Relaxed structures: P42/nmc Zn3P2(001) on Pnma SrZrO3(101)

1 cell of Zn3P2(001) on 1 of SrZrO3(101), with [010] along [010]; the film is strained by +2.6% and +2.6% in the plane and −2.5% along its normal. The learned potential PET-MAD placed the film on the substrate, for up to three pairs of terminations. DFT then relaxed up to 6 Å on each side of the interface, with the rest of the substrate held and the rest of the film rigid, and the same atoms of each slab alone.

The interface (60 O, 32 P, 20 Sr, 48 Zn and 20 Zr atoms), relaxed in r2SCAN+rVV10:
180
Lattice="8.203 0 0 0 8.208 0 0 0 57.6" pbc="T T F"
O 6.154 3.922 6.874
O 0.106 6.015 7.024
O 4.003 6.015 7.024
O 2.052 0.025 7.075
Zr 4.168 3.995 7.269
Zr 8.138 3.996 7.269
Zr 0.025 8.034 7.301
Zr 4.075 8.034 7.299
O 4.171 1.909 7.532
O 8.139 1.91 7.535
O 2.054 3.882 7.466
O 6.154 8.02 7.524
Sr 2.05 1.871 9.027
Sr 2.05 5.934 9.001
Sr 6.152 1.986 9.156
O 4.437 4.248 9.222
O 7.872 4.251 9.223
O 0.28 7.743 9.248
O 3.824 7.745 9.248
Sr 6.151 6.165 9.297
O 6.153 0.105 10.894
O 0.333 1.929 10.985
O 3.768 1.929 10.985
O 2.051 4.365 11.027
Zr 4.108 3.972 11.288
Zr 8.196 3.973 11.288
Zr 4.102 8.098 11.296
Zr 8.201 8.098 11.296
O 6.152 3.607 11.5
O 4.414 6.033 11.585
O 7.89 6.033 11.585
O 2.051 7.864 11.651
Sr 2.051 1.842 13.178
Sr 2.051 5.896 13.229
O 4.414 0.2 13.328
O 7.89 0.2 13.328
O 0.313 3.687 13.33
O 3.789 3.687 13.33
Sr 6.152 6.199 13.429
Sr 6.152 2.045 13.479
O 6.152 4.231 15.007
O 0.313 6.062 15.072
O 3.789 6.062 15.072
O 2.051 0.279 15.158
Zr 0 4.011 15.381
Zr 4.102 4.011 15.381
Zr 0 8.115 15.381
Zr 4.102 8.115 15.381
O 6.152 7.742 15.604
O 4.414 1.96 15.689
O 7.89 1.96 15.689
O 2.051 3.791 15.755
Sr 2.051 1.823 17.333
Sr 2.051 5.977 17.282
O 4.414 4.335 17.432
O 7.89 4.335 17.432
O 0.313 7.822 17.434
O 3.789 7.822 17.434
Sr 6.152 2.126 17.533
Sr 6.152 6.18 17.583
O 6.152 0.158 19.11
O 0.313 1.989 19.176
O 3.789 1.989 19.176
O 2.051 4.414 19.262
Zr 0 4.042 19.485
Zr 4.102 4.042 19.485
Zr 0 8.146 19.485
Zr 4.102 8.146 19.485
O 6.152 3.67 19.707
O 4.414 6.095 19.793
O 7.89 6.095 19.793
O 2.051 7.926 19.859
Sr 2.052 1.925 21.376
Sr 2.053 5.936 21.406
O 4.426 0.283 21.513
O 7.88 0.285 21.513
O 0.273 3.766 21.552
O 3.832 3.767 21.553
Sr 6.153 6.214 21.613
Sr 6.153 2.1 21.701
O 2.053 0.367 23.332
O 0.39 6.107 23.267
O 3.715 6.107 23.27
O 6.155 4.431 23.397
Zr 0.02 4.021 23.637
Zr 4.086 4.02 23.638
Zr 0.028 8.11 23.558
Zr 4.078 8.11 23.558
O 6.154 7.753 23.764
O 4.512 2.02 23.898
O 7.798 2.021 23.899
O 2.053 3.674 23.933
Sr 2.053 1.622 25.51
Sr 2.055 6.059 25.485
Sr 6.155 1.417 25.65
O 4.186 4.633 25.632
O 8.128 4.637 25.63
Sr 6.156 6.04 25.56
O 0.2 8.029 25.581
O 3.905 8.029 25.582
Zn 4.136 3.795 27.349
Zn 8.188 3.799 27.345
P 2.06 3.28 28.124
P 6.165 3.248 28.222
Zn 2.048 1.638 29.783
Zn 2.059 4.916 29.807
Zn 6.208 1.687 29.991
Zn 6.21 4.846 29.992
P 4.082 1.186 30.83
P 4.098 5.399 30.837
P 0.072 1.162 30.888
P 0.071 5.385 30.895
Zn 4.393 3.283 32.002
Zn 4.518 7.405 32.022
Zn 8.059 3.268 32.053
Zn 7.984 7.378 32.12
Zn 2.223 1.195 32.596
Zn 2.246 5.374 32.618
P 2.087 3.283 33.597
P 6.188 3.28 33.571
P 2.082 7.392 33.713
P 6.186 7.383 33.691
Zn 6.198 1.259 34.745
Zn 6.173 5.299 34.744
Zn 0.301 3.324 35.121
Zn 3.868 3.251 35.118
Zn 0.293 7.415 35.247
Zn 3.876 7.363 35.244
P 4.214 1.248 36.39
P 0.021 1.313 36.389
P 4.15 5.262 36.388
P 8.158 5.324 36.395
Zn 2.115 0.979 37.539
Zn 2.057 5.596 37.541
Zn 6.224 0.968 37.665
Zn 6.149 5.607 37.667
Zn 0.006 3.296 38.036
Zn 4.172 3.276 38.034
P 2.09 3.288 39.088
P 2.089 7.392 39.086
P 6.191 3.287 39.205
P 6.19 7.394 39.202
Zn 0.07 7.378 40.254
Zn 4.107 7.401 40.254
Zn 2.048 1.498 40.622
Zn 2.124 5.067 40.629
Zn 6.157 1.492 40.751
Zn 6.213 5.079 40.754
P 0.049 1.155 41.901
P 4.056 1.218 41.9
P 0.114 5.349 41.898
P 4.122 5.415 41.904
Zn 4.388 3.311 43.05
Zn 7.976 3.255 43.046
Zn 4.401 7.425 43.176
Zn 7.967 7.353 43.169
Zn 2.067 1.2 43.547
Zn 2.092 5.368 43.55
P 2.083 3.284 44.601
P 6.184 3.279 44.595
P 2.083 7.389 44.715
P 6.186 7.383 44.71
Zn 6.201 1.263 45.703
Zn 6.192 5.296 45.708
Zn 0.335 3.306 46.212
Zn 3.842 3.28 46.204
Zn 0.244 7.404 46.231
Zn 3.929 7.386 46.226
P 4.204 1.272 47.413
P 8.173 1.294 47.419
P 4.201 5.291 47.413
P 8.163 5.313 47.419
Zn 2.086 0.864 48.249
Zn 2.085 5.727 48.243
Zn 6.189 0.865 48.542
Zn 6.178 5.75 48.544
P 2.09 7.4 49.945
P 6.189 7.421 50.212
Zn 0.081 7.332 50.772
Zn 4.095 7.341 50.774

The strained slab of P42/nmc Zn3P2(001) alone (32 P and 48 Zn atoms), relaxed in r2SCAN+rVV10:
80
Lattice="8.203 0 0 0 8.208 0 0 0 38.4" pbc="T T F"
Zn 8.173 3.245 7.522
Zn 4.143 3.241 7.565
P 2.052 3.27 8.126
P 6.165 3.264 8.337
Zn 2.031 1.615 9.809
Zn 2.04 4.928 9.809
Zn 6.204 1.623 10.058
Zn 6.206 4.915 10.053
P 4.061 1.182 10.885
P 4.069 5.37 10.882
P 0.075 1.156 10.962
P 0.079 5.358 10.961
Zn 4.389 3.274 12.056
Zn 8.054 3.258 12.126
Zn 4.506 7.383 12.06
Zn 7.995 7.358 12.189
Zn 2.238 1.182 12.667
Zn 2.255 5.357 12.671
P 6.171 3.261 13.625
P 2.071 3.271 13.655
P 6.167 7.364 13.74
P 2.066 7.374 13.768
Zn 6.178 1.24 14.794
Zn 6.153 5.28 14.793
Zn 3.848 3.232 15.167
Zn 0.281 3.304 15.17
Zn 3.856 7.344 15.293
Zn 0.273 7.396 15.296
P 4.194 1.23 16.439
P 0.001 1.294 16.438
P 4.13 5.243 16.437
P 8.138 5.305 16.444
Zn 2.095 0.96 17.588
Zn 2.037 5.577 17.59
Zn 6.204 0.949 17.714
Zn 6.129 5.588 17.716
Zn 4.152 3.256 18.083
Zn 8.189 3.276 18.085
P 2.07 3.269 19.137
P 2.069 7.373 19.135
P 6.171 3.268 19.254
P 6.17 7.375 19.251
Zn 0.05 7.359 20.303
Zn 4.088 7.382 20.303
Zn 2.029 1.479 20.671
Zn 2.104 5.048 20.679
Zn 6.137 1.473 20.8
Zn 6.193 5.06 20.803
P 0.029 1.136 21.95
P 4.036 1.199 21.949
P 0.094 5.33 21.948
P 4.102 5.396 21.953
Zn 7.956 3.236 23.095
Zn 4.368 3.292 23.099
Zn 7.947 7.334 23.218
Zn 4.381 7.406 23.225
Zn 2.048 1.181 23.596
Zn 2.072 5.349 23.6
P 6.164 3.26 24.644
P 2.063 3.265 24.65
P 2.063 7.37 24.764
P 6.167 7.364 24.759
Zn 6.181 1.244 25.753
Zn 6.173 5.277 25.757
Zn 0.316 3.287 26.261
Zn 3.822 3.261 26.253
Zn 0.224 7.385 26.281
Zn 3.909 7.367 26.275
P 4.184 1.253 27.463
P 8.153 1.275 27.468
P 4.181 5.272 27.462
P 8.143 5.294 27.468
Zn 2.066 0.845 28.298
Zn 2.066 5.708 28.292
Zn 6.169 0.846 28.591
Zn 6.158 5.731 28.593
P 2.07 7.381 29.994
P 6.169 7.402 30.261
Zn 0.061 7.313 30.821
Zn 4.075 7.322 30.823

The interface (60 O, 32 P, 20 Sr, 48 Zn and 20 Zr atoms), relaxed in r2SCAN+rVV10:
180
Lattice="8.203 0 0 0 8.208 0 0 0 57.6" pbc="T T F"
O 4.453 4.135 7.047
O 7.848 4.135 7.047
O 0.373 7.87 7.023
O 3.73 7.867 7.023
Sr 2.051 1.557 7.092
Sr 2.055 6.104 7.12
Sr 6.156 2.248 7.22
Sr 6.151 6.005 7.265
O 6.153 0.186 8.638
O 0.395 1.924 8.838
O 3.704 1.923 8.837
O 2.05 4.441 8.893
Zr 4.129 8.081 9.032
Zr 8.176 8.08 9.032
Zr 0.016 3.983 9.05
Zr 4.086 3.981 9.051
O 6.152 3.54 9.316
O 4.501 6.032 9.304
O 7.802 6.033 9.303
O 2.051 7.771 9.381
Sr 2.05 1.841 10.99
O 4.419 0.168 11.13
O 7.887 0.168 11.13
O 0.321 3.709 11.148
O 3.78 3.709 11.148
Sr 2.051 5.9 11.068
Sr 6.152 6.192 11.25
Sr 6.152 2.035 11.297
O 6.152 4.231 12.807
O 0.313 6.062 12.872
O 3.789 6.062 12.872
O 2.051 0.279 12.958
Zr 0 4.011 13.181
Zr 4.102 4.011 13.181
Zr 0 8.115 13.181
Zr 4.102 8.115 13.181
O 6.152 7.742 13.404
O 4.414 1.96 13.489
O 7.89 1.96 13.489
O 2.051 3.791 13.555
Sr 2.051 1.823 15.133
Sr 2.051 5.977 15.082
O 4.414 4.335 15.232
O 7.89 4.335 15.232
O 0.313 7.822 15.234
O 3.789 7.822 15.234
Sr 6.152 2.126 15.333
Sr 6.152 6.18 15.384
O 6.152 0.158 16.911
O 0.313 1.989 16.976
O 3.789 1.989 16.976
O 2.051 4.414 17.062
Zr 0 4.042 17.285
Zr 4.102 4.042 17.285
Zr 0 8.146 17.285
Zr 4.102 8.146 17.285
O 6.152 3.67 17.508
O 4.414 6.095 17.593
O 7.89 6.095 17.593
O 2.051 7.926 17.659
Sr 2.051 1.904 19.186
Sr 2.051 5.958 19.237
O 4.414 0.262 19.336
O 7.89 0.262 19.336
O 0.313 3.749 19.338
O 3.789 3.749 19.338
Sr 6.152 6.261 19.437
Sr 6.152 2.107 19.487
O 6.152 4.293 21.015
O 2.053 0.327 21.15
O 0.29 6.118 21.069
O 3.812 6.118 21.072
Zr 0.009 4.067 21.373
Zr 4.094 4.066 21.373
Zr 0.013 8.175 21.375
Zr 4.091 8.174 21.376
O 4.398 2.025 21.634
O 7.905 2.026 21.63
O 6.153 7.845 21.622
O 2.051 3.895 21.828
Sr 2.058 1.863 23.422
O 7.816 4.368 23.449
O 0.296 7.885 23.429
O 3.816 7.886 23.435
Sr 6.153 2.073 23.484
O 4.489 4.361 23.452
Sr 2.051 6.048 23.453
Sr 6.154 6.266 23.577
O 0.081 2.033 24.906
O 4.027 2.029 24.934
O 6.156 0.149 25.149
O 2.053 4.12 25.215
Zr 4.113 4.054 25.374
Zr 8.195 4.051 25.37
Zr 4.119 8.155 25.459
Zr 8.194 8.162 25.453
O 4.272 6.114 25.556
O 8.044 6.117 25.551
O 2.057 0.028 25.66
O 6.155 3.627 25.91
Zn 6.14 2.023 27.056
Zn 2.065 1.244 27.305
P 8.118 1.289 28.001
P 4.194 1.285 28.059
Zn 8.156 7.823 29.638
Zn 8.197 2.951 29.668
Zn 4.157 2.883 29.828
Zn 4.195 7.885 29.8
P 2.038 7.407 30.632
P 2.041 3.395 30.679
P 6.21 3.37 30.763
P 6.213 7.353 30.78
Zn 2.356 1.276 31.829
Zn 2.491 5.418 31.833
Zn 6.002 1.263 31.919
Zn 5.941 5.352 31.997
Zn 0.198 7.398 32.441
Zn 0.248 3.365 32.486
P 0.028 1.274 33.449
P 4.121 1.271 33.425
P 4.123 5.376 33.542
P 0.024 5.388 33.56
Zn 4.11 3.292 34.595
Zn 4.135 7.46 34.596
Zn 1.805 1.244 34.968
Zn 6.441 1.316 34.971
Zn 1.812 5.355 35.094
Zn 6.433 5.408 35.097
P 2.087 3.255 36.238
P 6.095 3.317 36.245
P 2.151 7.449 36.241
P 6.161 7.513 36.24
Zn 8.197 3.589 37.391
Zn 0.052 7.179 37.389
Zn 4.085 3.6 37.517
Zn 4.161 7.168 37.515
Zn 2.109 1.268 37.884
Zn 6.146 1.288 37.886
P 0.027 1.28 38.939
P 0.026 5.385 38.936
P 4.127 1.28 39.055
P 4.127 5.386 39.053
Zn 2.044 5.394 40.104
Zn 6.21 5.37 40.104
Zn 0.06 3.059 40.48
Zn 8.188 7.699 40.472
Zn 4.15 3.071 40.605
Zn 4.093 7.693 40.601
P 6.253 3.342 41.749
P 2.059 3.408 41.754
P 1.992 7.418 41.75
P 6.189 7.356 41.751
Zn 5.912 1.248 42.896
Zn 2.325 1.303 42.9
Zn 5.904 5.345 43.02
Zn 2.337 5.418 43.026
Zn 0.029 3.361 43.401
Zn 0.004 7.401 43.397
P 4.12 1.272 44.446
P 0.02 1.276 44.452
P 0.019 5.382 44.565
P 4.123 5.376 44.56
Zn 4.129 3.289 45.558
Zn 4.137 7.463 45.554
Zn 1.778 1.272 46.055
Zn 6.475 1.299 46.062
Zn 1.866 5.378 46.076
Zn 6.383 5.396 46.082
P 2.137 3.284 47.263
P 6.099 3.306 47.27
P 2.14 7.472 47.264
P 6.109 7.494 47.269
Zn 0.022 3.719 48.093
Zn 0.023 7.065 48.099
Zn 4.114 3.743 48.394
Zn 4.125 7.065 48.392
P 0.026 5.392 49.795
P 4.125 5.414 50.062
Zn 2.031 5.333 50.624
Zn 6.221 5.324 50.622

The interface (60 O, 32 P, 20 Sr, 48 Zn and 20 Zr atoms), relaxed in r2SCAN+rVV10:
180
Lattice="8.203 0 0 0 8.208 0 0 0 57.6" pbc="T T F"
Sr 2.051 1.557 7.147
O 4.453 4.135 7.102
O 7.848 4.135 7.102
O 0.373 7.87 7.077
O 3.73 7.867 7.077
Sr 2.055 6.104 7.174
Sr 6.156 2.248 7.275
Sr 6.151 6.005 7.319
O 6.153 0.186 8.692
O 0.395 1.924 8.892
O 3.704 1.923 8.891
O 2.05 4.441 8.947
Zr 0.016 3.983 9.104
Zr 4.086 3.981 9.105
Zr 4.129 8.081 9.086
Zr 8.176 8.08 9.086
O 6.152 3.54 9.37
O 4.501 6.032 9.359
O 7.802 6.033 9.358
O 2.051 7.771 9.435
Sr 2.05 1.841 11.044
Sr 2.051 5.9 11.122
O 4.419 0.168 11.184
O 7.887 0.168 11.184
O 0.321 3.709 11.202
O 3.78 3.709 11.202
Sr 6.152 6.192 11.304
Sr 6.152 2.035 11.351
O 6.152 4.231 12.861
O 0.313 6.062 12.927
O 3.789 6.062 12.927
O 2.051 0.279 13.012
Zr 0 4.011 13.235
Zr 4.102 4.011 13.235
Zr 0 8.115 13.235
Zr 4.102 8.115 13.235
O 4.414 1.96 13.544
O 7.89 1.96 13.544
O 6.152 7.742 13.458
O 2.051 3.791 13.609
Sr 2.051 5.977 15.137
Sr 2.051 1.823 15.187
O 4.414 4.335 15.286
O 7.89 4.335 15.286
O 0.313 7.822 15.288
O 3.789 7.822 15.288
Sr 6.152 2.126 15.387
Sr 6.152 6.18 15.438
O 6.152 0.158 16.965
O 0.313 1.989 17.031
O 3.789 1.989 17.031
O 2.051 4.414 17.116
Zr 0 4.042 17.339
Zr 4.102 4.042 17.339
Zr 0 8.146 17.339
Zr 4.102 8.146 17.339
O 6.152 3.67 17.562
O 4.414 6.095 17.648
O 7.89 6.095 17.648
O 2.051 7.926 17.713
Sr 2.051 1.904 19.241
Sr 2.051 5.958 19.291
O 4.414 0.262 19.39
O 7.89 0.262 19.39
O 0.313 3.749 19.392
O 3.789 3.749 19.392
Sr 6.152 2.107 19.542
Sr 6.152 6.261 19.491
O 6.152 4.293 21.069
O 0.32 6.126 21.138
O 3.782 6.126 21.142
O 2.052 0.336 21.21
Zr 4.107 4.061 21.435
Zr 8.199 4.061 21.434
Zr 0 8.183 21.428
Zr 4.104 8.183 21.429
O 4.431 2.016 21.724
O 7.874 2.016 21.722
O 6.153 7.793 21.705
O 2.052 3.847 21.813
Sr 2.053 6.021 23.356
Sr 2.055 1.933 23.494
O 4.425 4.388 23.478
O 7.882 4.393 23.471
O 0.352 7.923 23.502
O 3.755 7.925 23.506
Sr 6.153 2.109 23.674
Sr 6.154 6.202 23.76
O 2.056 4.135 25.028
O 0.056 2.049 25.114
O 4.05 2.05 25.131
O 6.154 0.068 25.297
Zr 0.076 4.101 25.437
Zr 4.037 4.101 25.444
Zr 0.073 8.18 25.456
Zr 4.031 8.179 25.461
O 6.155 4.01 25.67
O 4.163 6.142 25.678
O 8.145 6.142 25.669
O 2.051 0.069 25.904
Zn 6.168 4.024 27.596
P 0.075 3.586 28.298
P 4.091 3.598 28.381
Zn 2.076 4.621 28.7
Zn 0.033 1.971 29.969
Zn 8.062 5.187 30.012
Zn 4.192 2.022 30.108
Zn 4.322 5.129 30.168
P 2.077 1.529 31.025
P 2.09 5.641 31.015
P 6.243 1.537 31.077
P 6.236 5.712 31.26
Zn 2.512 7.709 32.106
Zn 2.44 3.571 32.27
Zn 5.99 7.793 32.326
Zn 6.013 3.549 32.365
Zn 0.296 1.539 32.807
Zn 0.146 5.625 32.806
P 0.073 7.692 33.826
P 4.134 7.689 33.809
P 0.083 3.578 33.896
P 4.169 3.584 33.906
Zn 4.156 1.5 34.959
Zn 4.181 5.668 34.96
Zn 1.851 7.659 35.333
Zn 6.487 7.732 35.335
Zn 1.858 3.563 35.459
Zn 6.479 3.616 35.462
P 2.133 1.462 36.603
P 6.141 1.525 36.61
P 2.197 5.657 36.605
P 6.207 5.721 36.604
Zn 0.04 1.796 37.755
Zn 0.098 5.387 37.754
Zn 4.131 1.808 37.881
Zn 4.207 5.376 37.879
Zn 2.155 7.684 38.248
Zn 6.192 7.704 38.251
P 0.072 3.593 39.3
P 0.073 7.696 39.303
P 4.173 3.594 39.417
P 4.173 7.696 39.419
Zn 2.09 3.602 40.468
Zn 6.256 3.578 40.468
Zn 0.107 1.267 40.844
Zn 0.031 5.907 40.837
Zn 4.196 1.279 40.969
Zn 4.139 5.901 40.966
P 6.299 1.55 42.113
P 2.105 1.616 42.118
P 2.039 5.626 42.114
P 6.235 5.563 42.115
Zn 2.371 7.719 43.264
Zn 5.958 7.664 43.26
Zn 2.383 3.625 43.391
Zn 5.95 3.553 43.384
Zn 0.075 1.568 43.765
Zn 0.05 5.609 43.761
P 0.066 7.692 44.816
P 4.167 7.688 44.81
P 0.065 3.59 44.929
P 4.169 3.584 44.924
Zn 4.089 5.657 45.895
Zn 4.109 1.512 45.98
Zn 6.432 7.77 46.349
Zn 1.863 7.716 46.373
Zn 1.806 3.495 46.511
Zn 6.474 3.562 46.483
P 2.153 5.593 47.567
P 6.171 5.665 47.584
P 2.189 1.497 47.68
P 6.128 1.557 47.655
Zn 0.095 6.209 48.441
Zn 0.035 1.03 48.517
Zn 4.114 6.102 48.692
Zn 4.183 0.979 48.846
Zn 6.214 6.773 49.958
Zn 2.103 6.98 50.158
P 0.017 7.757 50.335
P 4.204 7.643 50.601

The strained slab of P42/nmc Zn3P2(001) alone (32 P and 48 Zn atoms), relaxed in r2SCAN+rVV10:
80
Lattice="8.203 0 0 0 8.208 0 0 0 35.84" pbc="T T F"
P 0.08 3.523 6.674
P 4.136 3.6 6.873
Zn 6.21 2.804 7.16
Zn 2.105 2.703 7.273
Zn 0.056 5.075 8.435
Zn 0.028 1.992 8.604
Zn 4.155 5.085 8.698
Zn 4.186 2.105 8.804
P 2.04 5.63 9.59
P 6.273 5.601 9.599
P 2.078 1.518 9.702
P 6.244 1.48 9.722
Zn 2.402 7.622 10.757
Zn 5.928 7.59 10.78
Zn 2.346 3.643 10.904
Zn 5.981 3.608 10.909
Zn 0.061 5.643 11.276
Zn 0.056 1.558 11.424
P 4.156 7.67 12.35
P 0.06 7.681 12.385
P 0.061 3.623 12.461
P 4.161 3.57 12.458
Zn 4.148 1.486 13.511
Zn 4.173 5.654 13.512
Zn 1.843 7.646 13.885
Zn 6.479 7.718 13.888
Zn 1.85 3.55 14.011
Zn 6.471 3.602 14.014
P 2.125 1.449 15.155
P 6.133 1.511 15.162
P 2.189 5.643 15.158
P 6.199 5.707 15.156
Zn 0.032 1.783 16.308
Zn 0.09 5.374 16.306
Zn 4.123 1.794 16.434
Zn 4.199 5.362 16.432
Zn 2.147 7.67 16.801
Zn 6.184 7.69 16.803
P 0.064 3.579 17.853
P 0.065 7.683 17.855
P 4.165 3.581 17.969
P 4.165 7.682 17.972
Zn 2.082 3.588 19.021
Zn 6.248 3.564 19.021
Zn 0.099 1.254 19.396
Zn 0.023 5.893 19.389
Zn 4.188 1.265 19.521
Zn 4.131 5.887 19.518
P 6.291 1.536 20.666
P 2.097 1.602 20.671
P 6.227 5.55 20.668
P 2.03 5.613 20.667
Zn 2.363 7.705 21.817
Zn 5.95 7.65 21.813
Zn 5.941 3.539 21.936
Zn 2.375 3.612 21.943
Zn 0.067 1.555 22.318
Zn 0.042 5.595 22.314
P 0.058 7.679 23.368
P 4.158 7.674 23.362
P 0.057 3.576 23.482
P 4.161 3.57 23.477
Zn 4.081 5.643 24.447
Zn 4.101 1.498 24.533
Zn 1.855 7.703 24.926
Zn 6.424 7.757 24.902
Zn 6.466 3.549 25.035
Zn 1.798 3.481 25.064
P 2.145 5.579 26.119
P 6.163 5.652 26.136
P 2.18 1.484 26.232
P 6.12 1.544 26.207
Zn 0.087 6.195 26.993
Zn 0.027 1.017 27.069
Zn 4.106 6.088 27.244
Zn 4.175 0.966 27.398
Zn 6.206 6.759 28.511
Zn 2.095 6.966 28.711
P 0.009 7.744 28.887
P 4.196 7.63 29.153
